Crystal record: Ba4OSe3 (R-3m)

This crystal was derived from Ba4SSe3 (R-3m; itself a constructed crystal) by replacing S by O.

Method
We optimised the atoms and lattice with plane-wave r2SCAN in our DFT code, keeping the symmetry. We then ran the hybrid HSE06 (VASP) on the result. For comparison we relaxed it with PBEsol (our DFT code) and the machine-learned potential SevenNet-l3i5.

Computing times, on virtual CPUs of a shared AMD EPYC server
Method | k-points | One run
r2SCAN (our DFT code) | 6×6×6 | 39 s on 1 CPU
PBEsol (our DFT code) | 6×6×6 | 41 s on 1 CPU
HSE06 (VASP) | 3×3×3 | not given
SevenNet-l3i5 | n/a | under 1 s on 1 CPU
One run is the wall time to compute the 8-atom cell from scratch, at fixed geometry with those k-points, plus any analysis of its bands, orbitals and charges, which differs between methods.

A machine-learned potential finds that this structure, once disturbed, distorts and gains at least 17 meV per atom.

Structure
Trigonal, R-3m (No. 166, hexagonal axes), with a = 4.482 Å, c = 44.395 Å
O 3b (0, 0, 1/2)
Se 3a (0, 0, 0), 6c (0, 0, 0.2434)
Ba 6c (0, 0, 0.1348), 6c (0, 0, 0.3784)

Properties
Property | r2SCAN | HSE06 | PBEsol | SevenNet-l3i5
Band gap (eV) | 2.27 | 2.79 | 1.73 | n/a
Formation energy (eV/atom) | −2.383 | n/a | −2.115 | −2.093
Volume per atom (Å³) | 32.18 | n/a | 30.84 | 32.93
Bulk modulus (GPa) | n/a | n/a | 45 | 35
Harmonic-mean electron mass (m_e) | 0.444 | n/a | 0.419 | n/a
Harmonic-mean hole mass (m_e) | 0.59 | n/a | 0.52 | n/a
Long-wavelength refractive index | 2.18 | n/a | 2.34 | n/a
Shear modulus (GPa) | n/a | n/a | 16 | 8
Debye temperature from elasticity (K) | n/a | n/a | 184 | 133
Highest TO phonon at Γ (cm⁻¹) | 272 | n/a | 265 | 239

In r2SCAN the gap is indirect; the valence edge is mainly Se p; the conduction edge is mainly Ba d.

Stability
At 0 K, r2SCAN finds it unstable, with imaginary vibration at the zone centre (down to 28i cm⁻¹).